Relaxed surfaces of SrCa3Lu8O16 (Pmn21)

Miller indices refer to the conventional cell with roughly a = 6.6 Å, b = 11.6 Å, c = 9.8 Å. A slab's termination, or an adsorbate's site, needn't be the most stable one. Unless it was free, the lattice is the bulk crystal's, which may come from another functional.

A (010) slab (6 Ca, 16 Lu, 32 O and 2 Sr atoms), relaxed in r2SCAN with the first 24 atoms held:
56
Lattice="6.5959 0 0 0 9.768 0 0 0 26.1018" pbc="T T F"
O 1.618 9.029 11.02
O 4.977 9.029 11.02
Lu 0 0.75 11.412
Lu 3.298 0.775 11.429
Lu 1.649 4.125 11.432
Lu 4.947 4.125 11.432
Ca 0 7.296 11.873
Sr 3.298 7.31 11.906
O 1.666 2.064 12.194
O 4.93 2.064 12.194
O 0 4.745 12.676
O 3.298 4.711 12.686
O 0 9.595 13.416
O 3.298 9.629 13.426
O 1.632 6.948 13.908
O 4.964 6.948 13.908
Sr 0 2.426 14.196
Ca 3.298 2.412 14.228
Lu 3.298 5.634 14.69
Lu 0 5.659 14.673
Lu 1.649 9.009 14.67
Lu 4.947 9.009 14.67
O 1.68 4.145 15.082
O 4.916 4.145 15.082
O 1.649 4.572 7.863
O 4.947 4.572 7.863
O 0 7.671 8.319
O 3.298 7.661 8.373
Ca 1.647 2.534 8.655
Ca 4.949 2.534 8.655
Lu 0 5.546 8.773
Lu 3.298 5.524 8.766
Lu 1.644 8.845 8.905
Lu 4.952 8.845 8.905
O 0 0.733 9.002
O 3.298 0.733 9.025
O 0 3.447 10.03
O 3.298 3.483 10.017
O 1.606 6.085 10.421
O 4.99 6.085 10.421
O 1.692 1.201 15.681
O 4.904 1.201 15.681
O 3.298 8.331 16.072
O 0 8.367 16.085
O 0 5.617 17.077
O 3.298 5.617 17.099
Lu 1.654 3.961 17.196
Lu 4.942 3.961 17.196
Lu 0 0.64 17.336
Lu 3.298 0.662 17.329
Ca 1.651 7.418 17.447
Ca 4.944 7.418 17.447
O 0 2.777 17.729
O 3.298 2.787 17.783
O 1.649 9.456 18.239
O 4.947 9.456 18.239

A (010) slab (6 Ca, 16 Lu, 32 O and 2 Sr atoms), relaxed in r2SCAN with the first 24 atoms held:
56
Lattice="6.5959 0 0 0 9.768 0 0 0 26.2723" pbc="T T F"
O 0 5.666 11.188
O 3.298 5.674 11.205
Lu 0 0.755 11.512
Lu 3.298 0.759 11.508
Lu 1.653 4.145 11.575
Lu 4.943 4.145 11.575
Ca 1.649 7.399 11.947
Ca 4.947 7.399 11.947
O 0 2.805 12.307
O 3.298 2.804 12.33
O 1.645 0.066 12.686
O 4.951 0.066 12.686
O 1.653 4.95 13.586
O 4.943 4.95 13.586
O 0 7.688 13.942
O 3.298 7.689 13.965
Ca 1.649 2.515 14.326
Ca 4.947 2.515 14.326
Lu 1.645 9.029 14.697
Lu 4.951 9.029 14.697
Lu 0 5.643 14.764
Lu 3.298 5.639 14.761
O 0 0.79 15.067
O 3.298 0.782 15.084
O 0 0.188 7.882
O 3.298 0.36 7.947
O 1.654 6.993 8.415
O 4.942 6.993 8.415
Sr 0 2.408 8.532
Ca 3.298 2.383 8.813
Lu 1.658 9.11 8.841
Lu 4.937 9.11 8.841
Lu 0 5.896 9.077
Lu 3.298 5.863 9.079
O 1.681 4.216 9.189
O 4.915 4.216 9.189
O 1.654 1.388 10.094
O 4.942 1.388 10.094
O 0 8.511 10.492
O 3.298 8.515 10.505
O 0 3.631 15.767
O 3.298 3.627 15.78
O 1.644 6.272 16.178
O 4.952 6.272 16.178
O 1.617 9.1 17.083
O 4.979 9.1 17.083
Lu 0 0.979 17.193
Lu 3.298 1.012 17.195
Lu 1.64 4.226 17.431
Lu 4.956 4.226 17.431
Ca 0 7.267 17.459
Sr 3.298 7.292 17.74
O 1.644 2.109 17.857
O 4.952 2.109 17.857
O 0 5.244 18.325
O 3.298 5.072 18.391

A (001) slab (12 Ca, 32 Lu, 64 O and 4 Sr atoms), relaxed in r2SCAN with the first 64 atoms held:
112
Lattice="6.5959 0 0 0 11.6017 0 0 0 34.8477" pbc="T T F"
O 1.632 4.944 12.133
O 4.964 4.944 12.133
Sr 3.298 6.946 12.496
Ca 0 6.978 12.482
Ca 1.649 1.189 12.584
Ca 4.947 1.189 12.584
O 0 10.796 12.873
O 3.298 10.773 12.875
O 0 2.657 13.688
O 3.298 2.657 13.671
Lu 1.649 4.182 14.194
Lu 4.947 4.182 14.194
O 1.618 7.832 14.214
O 4.977 7.832 14.214
Lu 1.645 10.041 14.214
Lu 4.951 10.041 14.214
O 0 5.436 14.78
O 3.298 5.426 14.814
O 1.645 0.45 15.019
O 4.951 0.45 15.019
Lu 0 1.625 15.708
Lu 3.298 1.628 15.712
Lu 0 7.44 15.703
Lu 3.298 7.423 15.728
O 0 9.671 15.744
O 3.298 9.654 15.735
O 1.681 3.155 16.195
O 4.914 3.155 16.195
O 1.666 6.658 17.017
O 4.93 6.658 17.017
Ca 3.298 4.623 17.366
Sr 0 4.656 17.38
Ca 1.649 10.412 17.468
Ca 4.947 10.412 17.468
O 0 0.829 17.759
O 3.298 0.806 17.757
O 0 8.945 18.555
O 3.298 8.945 18.572
Lu 1.653 1.561 19.098
Lu 4.943 1.561 19.098
O 1.68 3.77 19.098
O 4.916 3.77 19.098
Lu 1.649 7.42 19.078
Lu 4.947 7.42 19.078
O 0 6.176 19.698
O 3.298 6.166 19.664
O 1.653 11.152 19.903
O 4.943 11.152 19.903
O 0 1.948 20.619
O 3.298 1.931 20.628
Lu 0 4.179 20.612
Lu 3.298 4.162 20.587
Lu 0 9.974 20.596
Lu 3.298 9.977 20.592
O 1.616 8.447 21.079
O 4.979 8.447 21.079
O 1.632 4.944 21.901
O 4.964 4.944 21.901
Ca 0 6.978 22.25
Sr 3.298 6.946 22.264
Ca 1.649 1.189 22.352
Ca 4.947 1.189 22.352
O 0 10.796 22.641
O 3.298 10.773 22.643
Ca 1.65 10.613 7.984
Ca 4.946 10.613 7.984
O 0 0.605 8.1
O 3.298 0.609 8.095
O 0 8.968 8.674
O 3.298 8.979 8.704
Lu 1.648 1.628 9.321
Lu 4.948 1.628 9.321
O 1.647 3.725 9.386
O 4.949 3.725 9.386
Lu 1.642 7.484 9.401
Lu 4.954 7.484 9.401
O 3.298 6.324 9.943
O 0 6.338 10.01
O 1.655 11.149 10.225
O 4.941 11.149 10.225
Lu 0 4.203 10.683
Lu 3.298 4.192 10.66
O 0 1.905 10.873
O 3.298 1.909 10.865
Lu 0 10.039 10.878
Lu 3.298 10.029 10.87
O 1.619 8.461 11.27
O 4.977 8.461 11.27
O 0 2.668 23.512
O 3.298 2.669 23.507
Lu 1.638 4.238 23.923
Lu 4.958 4.238 23.923
O 1.615 7.754 23.983
O 4.981 7.754 23.983
Lu 1.641 10.032 24.099
Lu 4.955 10.032 24.099
O 0 5.367 24.595
O 3.298 5.383 24.558
O 1.643 0.559 24.76
O 4.953 0.559 24.76
Lu 0 1.685 25.373
Lu 3.298 1.683 25.372
O 0 9.586 25.419
O 3.298 9.59 25.401
Lu 0 7.478 25.5
Lu 3.298 7.501 25.521
O 1.677 3.159 26.097
O 4.919 3.159 26.097
O 1.689 6.488 26.743
O 4.907 6.488 26.743
Ca 3.298 4.844 26.758
Sr 0 4.814 27.06
